Relaxed structures from a DFT study of these cases:
- bulk polar (Pca21) Hf0.5Zr0.5O2; ordered alloy, stress-free
- bulk fcc Pt; stress-free
- a shorted capacitor of polar (Pca21) Hf0.5Zr0.5O2 (001) between Pt(110) electrodes; 8 cation planes thick, ordered alloy, fcc Pt strained to fit the film, abrupt single-domain model

They can include metastable forms, forms that only their symmetry keeps from distorting, and reference structures, such as a clean host or a free molecule. Many lattices were held, and may come from another functional. Learned potentials proposed many of the starting structures, and made any amorphous part.

A periodic stack of film and electrode (24 Hf, 95 O, 56 Pt and 24 Zr atoms), relaxed in r2SCAN+rVV10 with its third lattice vector free:
199
Lattice="5.2453 0 0 0.0046 15.1053 0 -2.078 7.3434 31.706" pbc="T T T"
Hf 5.05 4.812 0.037
Zr 2.43 7.707 0
O 3.326 0.879 0.591
O 0.684 1.566 0.617
O 3.299 5.916 0.573
O 0.664 6.6 0.593
O 3.323 10.945 0.594
O 0.694 11.632 0.605
O 3.995 13.587 1.193
O 1.347 14.038 1.196
O 3.974 3.511 1.256
O 1.342 3.932 1.255
O 3.987 8.584 1.256
O 1.337 9.004 1.251
Hf 0.162 2.555 2.506
Zr 2.776 4.942 2.498
Hf 0.156 7.592 2.489
Zr 2.787 9.981 2.515
Hf 0.156 12.637 2.473
Zr 2.779 15.015 2.477
O 4.553 0.849 3.149
O 1.924 1.612 3.146
O 4.562 5.88 3.142
O 1.931 6.667 3.121
O 1.925 11.701 3.123
O 4.56 10.937 3.164
O 3.859 3.535 3.749
O 3.865 8.571 3.749
O 1.217 8.993 3.746
O 3.854 13.61 3.719
O 1.208 14.024 3.726
O 1.216 3.957 3.751
Zr 2.438 2.578 5.037
Hf -0.187 4.897 5.026
Zr 2.439 7.61 5.032
Hf -0.179 9.934 5.025
Zr 2.442 12.65 5.018
Hf -0.182 14.973 5.011
O 3.28 5.86 5.633
O 3.287 10.905 5.643
O 3.289 15.934 5.642
O 0.651 1.595 5.667
O 0.65 6.635 5.658
O 0.667 11.662 5.678
O 3.997 3.528 6.277
O 1.35 3.955 6.277
O 4.002 8.568 6.276
O 1.356 8.989 6.27
O 4.005 13.599 6.26
O 1.36 14.024 6.266
Hf 0.157 2.586 7.549
Hf 0.158 7.609 7.542
Zr 2.778 9.954 7.549
Hf 0.161 12.656 7.535
Zr 2.783 15 7.545
Zr 2.781 4.92 7.559
O 1.947 6.675 8.139
O 4.573 5.876 8.166
O 4.562 10.933 8.191
O 1.928 11.691 8.189
O 4.573 15.952 8.179
O 1.944 16.74 8.153
O 3.869 3.528 8.798
O 1.219 3.965 8.802
O 3.862 8.571 8.797
O 1.225 8.996 8.786
O 3.864 13.605 8.789
O 1.219 14.027 8.804
Hf -0.175 9.929 10.042
Zr 2.427 2.591 10.08
Hf -0.197 4.91 10.076
Zr 2.436 7.583 10.075
Zr 2.444 12.658 10.072
Hf -0.186 14.99 10.06
O 3.24 5.82 10.607
O 0.609 6.686 10.626
O 3.261 15.912 10.648
O 3.301 10.908 10.681
O 0.634 16.734 10.66
O 0.665 11.652 10.754
O 3.967 3.517 11.323
O 1.334 3.979 11.328
O 4.012 8.577 11.327
O 1.338 9.005 11.309
O 4.006 13.591 11.317
O 1.356 14.032 11.342
Zr 2.779 9.947 12.528
Zr 2.79 4.926 12.62
Hf 0.18 7.584 12.578
Hf 0.179 12.658 12.575
Zr 2.8 15.038 12.576
Hf 0.162 17.709 12.572
O -0.581 5.773 12.981
O 2.042 6.796 12.959
O -0.6 15.881 13.093
O 1.984 16.803 13.078
O 1.989 11.729 13.181
O -0.73 10.963 13.332
O 3.907 3.473 13.846
O 1.227 3.98 13.844
O 3.866 8.589 13.844
O 1.293 9.065 13.848
O 3.922 13.585 13.836
O 1.263 14.041 13.897
Hf -0.234 4.95 15.04
Zr 2.417 7.534 15.044
Hf -0.179 9.861 15.033
Zr 2.46 12.71 15.049
Hf -0.222 15.047 15.045
O 3.068 5.637 15.089
O 0.438 6.921 15.148
Zr 2.387 17.711 15.089
O 3.115 15.808 15.338
O 0.488 16.852 15.437
O 0.805 11.611 15.503
O 3.723 11.128 16.297
O 1.244 4.066 16.357
O 3.924 8.609 16.386
O 1.281 9.127 16.446
O 3.87 13.688 16.365
O 3.906 18.575 16.369
O 1.222 13.945 16.468
O -0.586 5.713 17.195
O 2.079 6.812 17.2
Hf -0.046 12.399 17.221
Hf 0.177 7.498 17.347
Zr 2.787 4.964 17.428
Zr 2.703 15.18 17.398
O 2.053 17.025 17.446
Hf 0.168 17.717 17.505
Zr 2.755 9.798 17.737
O -0.612 15.854 17.698
O 1.58 11.413 17.965
Pt -0.574 14.734 19.536
Pt -1.041 8.223 19.667
Pt 1.569 8.21 19.708
Pt -1.019 12.032 19.722
Pt -1.018 19.065 19.692
Pt 1.589 19.141 19.725
Pt 1.613 12.396 19.778
Pt 1.991 15.179 19.958
Pt 2.92 6.113 20.845
Pt 0.288 6.088 20.887
Pt 0.302 17.072 20.939
Pt 0.289 10.085 21.121
Pt 2.896 10.126 21.064
Pt 2.946 17.274 21.191
Pt 0.335 13.636 21.738
Pt 2.982 13.59 21.754
Pt -1.011 7.965 22.507
Pt 1.615 8.01 22.529
Pt -0.939 19.292 22.514
Pt 1.674 19.357 22.556
Pt -0.987 11.61 22.981
Pt 1.633 11.613 23.02
Pt -0.971 15.645 22.974
Pt 1.645 15.67 22.971
Pt 0.333 6.095 24.039
Pt 2.959 6.118 24.048
Pt 0.323 9.646 24.3
Pt 2.947 9.643 24.296
Pt 0.344 17.64 24.276
Pt 2.968 17.634 24.275
Pt 2.97 13.625 24.504
Pt 0.346 13.661 24.501
Pt 1.664 19.487 25.748
Pt -0.988 7.812 25.758
Pt 1.632 7.818 25.79
Pt -0.96 19.475 25.756
Pt -0.975 11.504 25.902
Pt 1.648 11.521 25.913
Pt -0.963 15.778 25.894
Pt 1.657 15.775 25.887
Pt 0.346 13.637 27.241
Pt 2.971 13.651 27.226
Pt 0.339 21.194 27.377
Pt 2.959 21.196 27.373
Pt 0.342 9.542 27.487
Pt 2.958 9.536 27.515
Pt 2.97 17.745 27.459
Pt 0.347 17.756 27.482
Pt 1.66 15.62 28.545
Pt -0.953 11.671 28.551
Pt 1.667 11.703 28.602
Pt -0.965 15.605 28.579
Pt -0.989 7.796 29.109
Pt 1.629 7.805 29.086
Pt -0.963 19.478 29.061
Pt 1.667 19.476 29.095
O -1.014 21.163 30.353
O 1.615 21.21 30.354
O 1.686 11.048 30.494
O -0.93 11.262 30.505
O 1.699 16.018 30.503
O -0.942 16.22 30.486
Zr 0.357 9.997 31.649
Hf 2.984 17.202 31.685
Zr 0.356 20.017 31.678
Hf 2.98 22.288 31.687
